Relaxed point defects in Ca2NiSi3 (Fddd)

Each is one defect in a periodic cell, named by the atoms that it adds and removes. Nearby atoms may have rearranged, and its site needn't be the most stable one. Unless it was free, the lattice is the bulk crystal's, which may come from another functional.

One Ca vacancy (Ca23Ni12Si36), relaxed in PBEsol:
71
Lattice="0 -6.8705 -8.543 11.8854 6.8705 0 23.7708 13.741 17.086" pbc="T T T"
Si 4.025 -2.26 -4.293
Si 7.88 -2.246 -4.257
Ni 5.947 -1.152 -4.277
Si 9.924 -1.051 -4.276
Si 11.816 2.228 -4.289
Ni 9.879 1.16 -4.213
Ca 3.964 -0.004 -2.149
Ca 7.928 0.002 -2.128
Ca 9.904 3.427 -2.135
Ca 13.871 3.437 -2.136
Si 2.031 1.171 0.001
Si 5.873 1.182 -0.008
Si 9.972 1.181 0.024
Si 13.799 1.181 0.001
Ni 3.95 2.284 0
Ni 11.886 2.301 0.004
Si 7.923 2.37 0.007
Si 15.848 2.368 0.007
Si 11.885 4.518 -0.014
Ni 7.935 4.587 0
Ni 15.84 4.585 -0.006
Si 13.922 5.697 -0.026
Si 17.76 5.69 0.016
Ca 5.943 3.435 2.142
Ca 9.917 3.46 2.133
Ca 13.858 3.466 2.131
Ca 15.817 6.863 2.14
Ca 19.809 6.874 2.126
Si 11.955 4.643 4.254
Si 15.8 4.604 4.282
Si 19.878 4.622 4.251
Ni 13.892 5.711 4.33
Si 17.831 5.808 4.264
Si 13.847 7.922 4.267
Si 21.79 7.945 4.26
Ni 17.824 8.022 4.266
Ni 25.743 8.016 4.263
Si 15.891 9.116 4.286
Si 19.746 9.13 4.25
Si 23.832 9.153 4.281
Ca 11.885 6.87 6.407
Ca 15.842 6.869 6.415
Ca 19.806 6.875 6.394
Ca 17.828 10.306 6.408
Ca 21.786 10.304 6.407
Ca 25.752 10.314 6.408
Si 21.734 8.044 8.517
Ni 19.817 9.156 8.537
Si 23.771 9.223 8.529
Si 19.808 11.373 8.55
Ni 23.77 11.44 8.547
Si 27.733 11.371 8.55
Si 21.858 12.56 8.544
Si 29.783 12.559 8.535
Si 33.625 12.57 8.544
Si 17.896 8.051 8.559
Si 25.684 12.56 8.567
Ca 17.828 10.306 10.683
Ca 21.798 10.275 10.674
Ca 25.739 10.28 10.676
Ca 23.771 13.741 10.697
Ca 27.733 13.737 10.669
Ca 31.724 13.749 10.683
Si 23.709 11.458 12.824
Ni 21.799 12.595 12.806
Si 25.752 12.667 12.803
Si 29.711 14.804 12.807
Si 27.664 15.99 12.794
Si 31.742 16.007 12.825
Ca 23.771 13.741 14.938
Ca 29.714 17.176 14.946

One Ni vacancy (Ca24Ni11Si36), relaxed in PBEsol:
71
Lattice="0 -6.8705 -8.543 11.8854 6.8705 0 23.7708 13.741 17.086" pbc="T T T"
Si 4.025 -2.255 -4.295
Ni 5.943 -1.148 -4.272
Si 9.905 -1.068 -4.254
Ni 9.906 1.147 -4.272
Si 11.82 2.255 -4.302
Si 7.86 -2.255 -4.248
Ca 3.962 -0.002 -2.145
Ca 7.921 0.001 -2.121
Ca 11.883 0.008 -2.129
Ca 9.907 3.438 -2.14
Ca 13.862 3.439 -2.148
Ca 17.825 3.434 -2.134
Si 2.043 1.169 0.016
Si 5.873 1.181 -0.012
Si 9.961 1.185 0.014
Si 13.81 1.185 -0.014
Ni 11.885 2.285 0
Si 7.919 2.371 0.003
Si 15.852 2.371 -0.003
Si 11.885 4.501 0
Ni 7.925 4.579 -0.002
Ni 15.846 4.579 0.002
Si 9.835 5.685 0.013
Si 13.936 5.685 -0.013
Si 17.754 5.69 0.015
Ca 5.946 3.434 2.134
Ca 9.909 3.439 2.148
Ca 13.864 3.438 2.14
Ca 11.885 6.869 2.128
Ca 15.847 6.868 2.147
Ca 19.811 6.87 2.125
Ca 23.773 6.878 2.129
Si 11.95 4.618 4.282
Si 15.782 4.613 4.295
Ni 13.866 5.725 4.295
Si 17.828 5.798 4.272
Si 13.864 7.942 4.27
Si 21.792 7.942 4.273
Ni 17.828 8.015 4.272
Ni 25.751 8.017 4.272
Si 15.91 9.124 4.284
Si 19.746 9.124 4.259
Si 23.836 9.125 4.302
Si 27.667 9.124 4.262
Ca 15.845 6.87 6.418
Ca 19.809 6.868 6.396
Ca 21.788 10.305 6.419
Ca 25.754 10.303 6.432
Si 21.728 8.039 8.527
Ni 19.814 9.163 8.542
Si 23.771 9.186 8.543
Ni 27.727 9.163 8.544
Si 19.799 11.381 8.542
Si 27.742 11.381 8.544
Si 21.809 12.586 8.533
Si 29.787 12.561 8.528
Si 17.897 8.051 8.555
Si 25.733 12.586 8.553
Ca 17.824 10.303 10.684
Ca 21.788 10.303 10.654
Ca 25.753 10.305 10.667
Ca 27.735 13.742 10.664
Ca 31.694 13.739 10.688
Si 19.874 11.484 12.791
Si 23.706 11.488 12.804
Ni 21.79 12.595 12.792
Si 25.752 12.673 12.797
Si 29.714 14.81 12.815
Si 31.76 15.994 12.824
Ca 29.717 17.173 14.945
Ca 23.772 13.739 14.958

One Si vacancy (Ca24Ni12Si35), relaxed in PBEsol:
71
Lattice="0 -6.8705 -8.543 11.8854 6.8705 0 23.7708 13.741 17.086" pbc="T T T"
Ni 4.096 -4.498 -8.537
Si 9.83 -1.187 -8.529
Ca 5.93 -3.438 -6.428
Ca 11.882 -0.001 -6.437
Si 4.019 -2.252 -4.297
Si 7.855 -2.259 -4.263
Ni 5.937 -1.149 -4.264
Si 9.899 -1.074 -4.274
Ni 9.902 1.141 -4.277
Si 11.817 2.255 -4.299
Ca 11.883 0.006 -2.151
Ca 13.861 3.437 -2.155
Ca 3.962 -0.017 -2.115
Ca 7.931 -0.011 -2.132
Ca 9.895 3.432 -2.127
Si 5.897 1.122 -0.013
Si 9.957 1.174 0.014
Si 13.796 1.211 -0.02
Ni 11.868 2.298 -0.004
Si 7.907 2.359 0.001
Si 15.848 2.381 -0.001
Si 11.882 4.52 -0.005
Ni 7.911 4.573 0
Ni 15.836 4.599 -0.007
Si 17.794 5.647 0.015
Si 13.91 5.677 -0.017
Ca 9.894 3.431 2.133
Ca 13.862 3.44 2.14
Ca 15.84 6.852 2.107
Ca 19.82 6.858 2.132
Ca 23.766 6.879 2.149
Si 13.862 7.942 4.244
Si 15.905 9.123 4.242
Si 11.945 4.614 4.259
Si 15.777 4.619 4.296
Ni 13.86 5.726 4.258
Ni 21.785 5.724 4.277
Si 17.822 5.798 4.261
Si 21.787 7.94 4.277
Ni 17.821 8.013 4.258
Ni 25.747 8.016 4.33
Si 19.738 9.121 4.252
Si 23.834 9.127 4.298
Si 27.66 9.124 4.295
Ca 15.843 6.888 6.402
Ca 19.801 6.863 6.406
Ca 17.826 10.298 6.398
Ca 21.788 10.299 6.4
Ca 25.74 10.32 6.44
Ca 29.699 10.298 6.415
Si 21.739 8.038 8.528
Ni 19.813 9.145 8.542
Si 23.749 9.226 8.546
Si 19.829 11.357 8.541
Ni 23.781 11.435 8.541
Si 27.693 11.429 8.542
Si 21.865 12.555 8.528
Si 29.766 12.553 8.527
Si 17.889 8.047 8.558
Si 25.665 12.612 8.561
Ca 17.825 10.296 10.695
Ca 21.79 10.301 10.676
Ca 25.739 10.319 10.654
Ca 31.685 13.731 10.679
Ca 27.726 13.759 10.68
Si 19.868 11.48 12.807
Si 23.703 11.486 12.829
Si 25.749 12.673 12.819
Si 29.71 14.806 12.823
Si 31.755 15.99 12.827
Ca 23.765 13.736 14.974
